Relaxed structures: P42/nmc HfO2(100) on F-43m BP(110)

3 cells of HfO2(100) on 4 of BP(110), with [011] along [1-10]; the film is strained by +3.7% and +1.5% in the plane and −2.1% along its normal. The learned potential PET-MAD placed the film on the substrate, for up to three pairs of terminations. DFT then relaxed up to 6 Å on each side of the interface, with the rest of the substrate held and the rest of the film rigid, and the same atoms of each slab alone.

The strained slab of P42/nmc HfO2(100) alone (33 Hf and 66 O atoms), relaxed in r2SCAN+rVV10:
99
Lattice="6.4021 0 0 0 9.0539 0 0 0 30.72" pbc="T T F"
O 1.083 2.364 6.548
O 3.214 5.379 6.549
O 5.348 8.395 6.548
O 3.062 0.967 6.582
O 5.2 3.991 6.582
O 0.934 7.011 6.582
Hf 0.921 0.215 6.857
Hf 3.05 3.237 6.857
Hf 5.185 6.253 6.857
Hf 4.17 0.179 8.071
Hf 6.303 3.197 8.071
Hf 2.035 6.216 8.073
O 6.195 1.007 8.332
O 1.927 4.025 8.336
O 4.06 7.042 8.335
O 4.122 2.487 8.351
O 6.258 5.507 8.352
O 1.989 8.522 8.355
O 3.722 0.531 10.08
O 5.855 3.548 10.079
O 1.587 6.565 10.081
Hf 3.359 2.971 10.232
Hf 5.493 5.989 10.232
Hf 1.224 9.008 10.233
O 1.583 1.98 10.259
O 3.718 4.997 10.259
O 5.851 8.016 10.258
O 6.399 0.854 11.872
O 4.284 2.359 11.869
Hf 0.269 2.924 11.87
O 2.131 3.872 11.872
O 0.016 5.377 11.869
Hf 2.403 5.942 11.87
O 4.266 6.89 11.872
O 2.15 8.395 11.869
Hf 4.537 8.96 11.87
O 3.683 0.509 13.615
O 1.563 2.006 13.616
Hf 3.424 2.953 13.615
O 5.817 3.527 13.615
O 3.697 5.024 13.616
Hf 5.558 5.971 13.615
O 1.549 6.545 13.615
O 5.831 8.042 13.616
Hf 1.29 8.989 13.615
O 6.399 0.854 15.361
O 4.284 2.359 15.359
Hf 0.269 2.924 15.359
O 2.131 3.872 15.361
O 0.016 5.377 15.359
Hf 2.403 5.942 15.359
O 4.266 6.89 15.361
O 2.15 8.395 15.359
Hf 4.537 8.96 15.359
O 3.683 0.509 17.104
O 1.563 2.006 17.106
Hf 3.424 2.953 17.104
O 5.817 3.527 17.104
O 3.697 5.024 17.106
Hf 5.558 5.971 17.104
O 1.549 6.545 17.104
O 5.831 8.042 17.106
Hf 1.29 8.989 17.104
O 4.284 2.359 18.848
Hf 0.269 2.924 18.849
O 0.016 5.377 18.848
Hf 2.403 5.942 18.849
O 2.15 8.395 18.848
Hf 4.537 8.96 18.849
O 6.399 0.854 18.851
O 2.131 3.872 18.851
O 4.266 6.89 18.851
O 1.589 1.975 20.464
Hf 3.362 2.969 20.486
O 3.723 4.993 20.464
Hf 5.496 5.987 20.486
O 5.857 8.011 20.464
Hf 1.228 9.004 20.486
O 3.731 0.525 20.644
O 5.865 3.543 20.644
O 1.597 6.561 20.644
O 6.181 1.013 22.409
O 4.109 2.5 22.368
O 1.913 4.031 22.409
O 6.243 5.518 22.368
O 4.047 7.049 22.409
O 1.975 8.536 22.368
Hf 4.167 0.179 22.662
Hf 6.301 3.197 22.662
Hf 2.033 6.215 22.662
Hf 0.913 0.214 23.881
Hf 3.047 3.232 23.881
Hf 5.181 6.25 23.881
O 3.071 0.971 24.154
O 1.084 2.357 24.191
O 5.205 3.988 24.154
O 3.218 5.375 24.191
O 0.937 7.006 24.154
O 5.352 8.393 24.191
